Relaxed structures: Zn0.1875Cd0.8125Se/Zn0.375Mg0.625Se on Zn0.375Cd0.625Se(001)

Each layer is strained to the substrate's lattice, and an alloy is one quasirandom cell.

Bulk Zn0.375Mg0.625Se, strained in its (001) plane (10 Mg, 16 Se and 6 Zn atoms), relaxed in r2SCAN+rVV10:
32
Lattice="8.4004 0 0 0 8.4004 0 0 0 11.3417" pbc="T T T"
Zn 0 0.028 0.744
Mg 4.199 0.031 0.754
Mg 4.199 4.173 0.754
Mg 8.4 4.172 0.751
Se 2.027 0.052 2.156
Se 6.372 0.051 2.154
Se 2.096 4.132 2.223
Se 6.302 4.13 2.222
Zn 2.068 2.067 3.58
Zn 6.331 2.065 3.578
Mg 2.069 6.307 3.591
Mg 6.329 6.306 3.589
Se 4.201 2.029 4.885
Se 8.399 2.102 4.973
Se 4.2 6.364 4.984
Se 8.398 6.299 5.072
Zn 4.2 0.025 6.317
Zn 8.398 0.025 6.347
Mg 4.218 4.176 6.324
Zn 0.005 4.181 6.361
Se 2.106 0.012 7.664
Se 6.291 0.018 7.667
Se 2.052 4.203 7.733
Se 6.365 4.206 7.744
Mg 2.08 2.084 9.162
Mg 6.31 2.088 9.171
Mg 2.092 6.333 9.179
Mg 6.309 6.339 9.182
Se 4.194 2.102 10.6
Se 8.398 2.036 10.657
Se 4.2 6.304 10.651
Se 0.001 6.367 10.701

A superlattice of the two layers (20 Cd, 15 Mg, 48 Se and 13 Zn atoms), relaxed in r2SCAN:
96
Lattice="8.4004 0 0 0 8.4004 0 0 0 35.4632" pbc="T T T"
Cd 0 4.167 0.739
Zn 0 0.027 0.771
Cd 4.2 0.033 0.819
Cd 4.2 4.163 0.773
Se 1.965 0.02 2.247
Se 6.435 0.02 2.247
Se 2.082 4.187 2.34
Se 6.318 4.187 2.34
Cd 2.016 2.076 3.903
Cd 6.384 2.076 3.904
Cd 2.016 6.329 3.87
Cd 6.384 6.329 3.87
Se 4.2 6.31 5.343
Se 4.2 2.093 5.367
Se 0 2.101 5.614
Se 0 6.302 5.592
Zn 0 4.206 6.939
Cd 4.2 4.208 6.934
Zn 0 8.397 6.931
Cd 4.2 8.394 6.935
Se 1.986 0 8.368
Se 6.414 0 8.368
Se 1.981 4.201 8.391
Se 6.419 4.201 8.391
Cd 2.029 2.086 9.978
Cd 6.371 2.086 9.977
Cd 2.029 6.314 9.974
Cd 6.371 6.314 9.974
Se 4.2 2.109 11.477
Se 4.2 6.29 11.467
Se 0 1.992 11.669
Se 0 6.41 11.659
Cd 0 4.206 13.11
Cd 4.2 4.205 13.08
Zn 0 8.396 13.105
Cd 4.2 8.394 13.057
Se 2.001 8.383 14.536
Se 6.399 8.383 14.536
Se 2.107 4.216 14.681
Se 6.293 4.216 14.681
Cd 2.07 2.05 16.173
Cd 6.331 2.05 16.173
Cd 2.071 6.349 16.23
Cd 6.329 6.349 16.23
Se 4.2 2.082 17.722
Se 0 2.036 17.805
Se 4.2 6.317 17.802
Se 0 6.366 17.88
Zn 0 0.037 19.229
Mg 4.2 0.037 19.221
Mg 0 4.167 19.23
Mg 4.2 4.163 19.196
Se 2.035 0.06 20.62
Se 6.365 0.06 20.62
Se 2.108 4.137 20.677
Se 6.292 4.137 20.677
Zn 2.074 2.076 22.041
Zn 6.326 2.075 22.041
Mg 2.076 6.316 22.039
Mg 6.324 6.316 22.038
Se 4.2 2.031 23.353
Se 0 2.101 23.424
Se 4.2 6.356 23.437
Se -0.001 6.293 23.507
Zn 0 0.016 24.787
Zn 4.2 0.016 24.773
Zn 0 4.181 24.808
Mg 4.202 4.177 24.787
Se 2.103 0.003 26.115
Se 6.297 0.004 26.115
Se 2.042 4.196 26.185
Se 6.359 4.196 26.186
Mg 2.078 2.077 27.605
Mg 6.32 2.077 27.607
Mg 2.079 6.323 27.62
Mg 6.321 6.324 27.621
Se 4.199 2.112 29.024
Se 0 2.035 29.086
Se 4.2 6.287 29.07
Se 0 6.36 29.132
Zn 0 0.024 30.506
Mg 4.2 0.026 30.484
Mg 0 4.17 30.509
Mg 4.2 4.171 30.536
Se 2.046 0.051 31.889
Se 6.354 0.051 31.888
Se 2.081 4.144 31.986
Se 6.319 4.143 31.986
Zn 2.067 2.061 33.318
Zn 6.333 2.061 33.318
Mg 2.066 6.329 33.341
Mg 6.334 6.329 33.341
Se 4.2 2.078 34.607
Se 0 1.98 34.708
Se 4.2 6.313 34.716
Se 0 6.421 34.821
